Relaxed structures: Zn0.5625Cd0.4375Se/Zn0.1875Mg0.8125S0.4375Se0.5625 on Zn0.75Cd0.25Se(001)

Each layer is strained to the substrate's lattice, and an alloy is one quasirandom cell.

Bulk Zn0.1875Mg0.8125S0.4375Se0.5625, strained in its (001) plane (13 Mg, 7 S, 9 Se and 3 Zn atoms), relaxed in r2SCAN+rVV10:
32
Lattice="8.1515 0 0 0 8.1515 0 0 0 11.4761" pbc="T T T"
Zn 0.029 3.995 0.628
Mg 0.08 0.083 0.742
Mg 4.075 4.074 0.66
Mg 3.994 0.026 0.799
Se 6.194 4.044 2.103
Se 1.98 4.052 2.126
S 2.01 0.021 2.229
Se 6.139 0.025 2.198
Mg 1.952 6.144 3.604
Mg 2.013 2.007 3.665
Mg 6.139 2.062 3.719
Mg 6.2 6.086 3.657
S 4.061 2.008 5.023
S 0.016 2.063 5.089
S 0.022 6.075 5.115
Se 4.054 6.142 5.055
Mg 4.05 3.994 6.42
Zn 0.023 4.053 6.356
Mg 0.002 0.009 6.47
Mg 4.053 0.086 6.545
Se 6.189 4.048 7.801
S 6.137 0.02 7.853
S 1.992 0.083 7.911
Se 1.955 3.995 7.866
Mg 1.999 6.163 9.235
Mg 6.141 6.159 9.237
Zn 1.946 1.994 9.309
Mg 6.217 1.985 9.304
Se 4.017 2.007 10.651
S 0.07 2.06 10.741
Se 4.066 6.164 10.707
Se 0.002 6.09 10.8

A superlattice of the two layers (11 Cd, 20 Mg, 11 S, 37 Se and 17 Zn atoms), relaxed in r2SCAN:
96
Lattice="8.1515 0 0 0 8.1515 0 0 0 35.0876" pbc="T T T"
Zn 0.024 0.021 0.645
Zn 4.053 0.063 0.629
Cd 4.032 4.015 0.705
Zn 0.036 4.053 0.67
Se 6.11 0.015 1.956
Se 2.042 0.098 2.055
Se 6.226 4.081 2.129
Se 1.917 3.968 2.249
Zn 2.008 1.963 3.654
Cd 6.126 1.983 3.695
Cd 2.025 6.175 3.672
Cd 6.124 6.189 3.679
Se 0.12 1.912 5.199
Se 3.944 1.928 5.162
Se 0 6.224 5.336
Se 4.072 6.223 5.313
Zn 4.025 0.046 6.748
Cd 4.024 4.028 6.747
Zn 0.036 0.037 6.762
Cd 0.048 4.025 6.753
Se 6.114 0.126 8.077
Se 2.023 0.01 8.213
Se 6.11 3.967 8.323
Se 2.038 4.084 8.456
Zn 2.019 1.978 9.706
Zn 6.136 1.967 9.694
Zn 2.018 6.192 9.711
Cd 6.145 6.198 9.702
Se 4.078 1.901 11.035
Se 0.001 2.006 11.122
Se 3.965 6.25 11.163
Se 0.12 6.131 11.254
Zn 0.033 0.036 12.598
Zn 4.029 0.046 12.62
Zn 0.042 4.026 12.555
Cd 4.042 4.034 12.557
Se 6.115 0.008 13.917
Se 6.229 4.079 13.989
Se 2.02 0.125 14.054
Se 1.931 3.955 14.109
Zn 2.002 2.03 15.608
Cd 6.125 2.02 15.61
Cd 2.002 6.127 15.58
Cd 6.157 6.144 15.603
Se 3.954 2.014 17.093
Se 0.1 2.063 17.165
Se 4.072 6.145 17.191
Se 0.012 6.078 17.292
Zn 0.027 4.031 18.631
Mg 4.065 4.057 18.607
Mg 0.074 0.033 18.715
Mg 3.993 0.025 18.712
Se 6.119 0.019 20.135
Se 6.172 4.042 20.063
Se 1.994 4.057 20.1
S 2.025 0.015 20.172
Mg 2.02 1.994 21.606
Mg 6.19 6.091 21.597
Mg 1.962 6.155 21.554
Mg 6.132 2.048 21.654
S 4.063 2.004 22.964
S 0.014 2.059 23.017
S 0.019 6.082 23.045
Se 4.058 6.152 23.003
Mg 4.057 3.997 24.342
Zn 0.023 4.053 24.286
Mg 0.008 0.015 24.401
Mg 4.063 0.091 24.487
Se 6.187 4.052 25.727
S 6.146 0.026 25.786
S 1.999 0.082 25.839
Se 1.965 4.002 25.785
Zn 1.953 2 27.226
Mg 6.211 1.992 27.228
Mg 2.012 6.164 27.156
Mg 6.142 6.162 27.157
Se 4.021 2.009 28.578
S 0.067 2.067 28.644
Se 4.073 6.144 28.628
Se 0.006 6.08 28.701
Zn 0.026 3.992 30.019
Mg 0.077 0.08 30.083
Mg 4.074 4.065 30.072
Mg 4.01 0.012 30.172
Se 6.16 0.019 31.549
Se 1.972 4.046 31.519
Se 6.199 4.039 31.504
S 2.001 0.02 31.562
Mg 1.92 6.164 32.944
Mg 2 1.976 33.018
Mg 6.24 6.102 33.019
Mg 6.156 2.032 33.082
S 4.059 1.941 34.328
Se 4.051 6.201 34.328
S 0.024 2.047 34.473
S 0.039 6.104 34.506
